Relaxed crystal structures

BaWON2 (Amm2), relaxed in r2SCAN:
{"group": "Amm2", "cell": {"a": 3.933, "b": 5.943, "c": 6.097}, "sites": [["Ba", "2a", 0, 0, 0], ["W", "2b", 0.5, 0, 0.4753], ["O", "2a", 0, 0, 0.545], ["N", "4e", 0.5, 0.2354, 0.2895]]}

Ba3W2O6N2 (R-3m), relaxed in r2SCAN:
{"group": "R-3m", "cell": {"a": 6.012, "c": 21.43}, "sites": [["Ba", "3a", 0, 0, 0], ["Ba", "6c", 0, 0, 0.2018], ["W", "6c", 0, 0, 0.4064], ["N", "6c", 0, 0, 0.3246], ["O", "18h", 0.1657, 0.8343, 0.565]]}

BaWON2 (Pc), relaxed in r2SCAN:
{"group": "Pc", "cell": {"a": 4.558, "b": 5.635, "c": 5.621, "beta": 88.83}, "sites": [["Ba", "2a", 0, 0.7546, 0], ["W", "2a", 0.5167, 0.2655, 0.0103], ["N", "2a", 0.903, 0.2476, 0.9963], ["N", "2a", 0.4516, 0.4997, 0.2391], ["O", "2a", 0.4297, -0.0054, 0.2277]]}

BaWON2 (P31), relaxed in r2SCAN:
{"group": "P3_1", "cell": {"a": 5.812, "c": 7.187}, "sites": [["Ba", "3a", 0.3447, 0.0045, 0.5], ["W", "3a", 0.3002, 0.9823, 0.0181], ["O", "3a", 0.649, 0.1647, 0.1282], ["N", "3a", 0.1616, 0.1668, 0.1469], ["N", "3a", 0.1665, 0.6782, 0.1459]]}

BaWON2 (Cmc21), relaxed in r2SCAN:
{"group": "Cmc2_1", "cell": {"a": 5.774, "b": 11.283, "c": 9.835}, "sites": [["Ba", "4a", 0, 0.0462, 0.005], ["Ba", "4a", 0, 0.3436, 0.2351], ["W", "4a", 0, 0.2604, 0.5874], ["W", "4a", 0, 0.3496, 0.8722], ["N", "4a", 0, 0.134, 0.6925], ["O", "8b", 0.2121, 0.3611, 0.7065], ["N", "4a", 0, 0.4916, -0.0535], ["N", "8b", 0.2466, 0.2643, -0.0366]]}

KBaW2O3N3 (Cmc21), relaxed in r2SCAN:
{"group": "Cmc2_1", "cell": {"a": 5.838, "b": 10.241, "c": 9.481}, "sites": [["Ba", "4a", 0, 0.0251, 0.005], ["K", "4a", 0, 0.3304, 0.2343], ["W", "4a", 0, 0.2988, 0.5814], ["W", "4a", 0, 0.3646, 0.8811], ["O", "4a", 0, 0.1809, 0.7327], ["O", "8b", 0.2172, 0.403, 0.7322], ["N", "4a", 0, 0.5134, -0.0178], ["N", "8b", 0.2521, 0.2663, -0.0174]]}

BaWON2 (P3m1), relaxed in r2SCAN:
{"group": "P3m1", "cell": {"a": 5.755, "c": 7.116}, "sites": [["Ba", "1a", 0, 0, 0.505], ["Ba", "1b", "1/3", "2/3", 0.1769], ["Ba", "1c", "2/3", "1/3", 0.8185], ["W", "1a", 0, 0, 0.017], ["W", "1c", "2/3", "1/3", 0.3153], ["W", "1b", "1/3", "2/3", 0.7017], ["N", "3d", 0.8336, 0.1664, 0.156], ["O", "3d", 0.5058, 0.4942, 0.4776], ["N", "3d", 0.1683, 0.8317, 0.8194]]}
